Relaxed crystal structures

Ni2HfGe (Cmcm), relaxed in r2SCAN:
{"group": "Cmcm", "cell": {"a": 3.625, "b": 9.54, "c": 6.476}, "sites": [["Ni", "8f", 0, 0.1292, 0.0551], ["Hf", "4c", 0, 0.4434, 0.25], ["Ge", "4c", 0, 0.7272, 0.25]]}
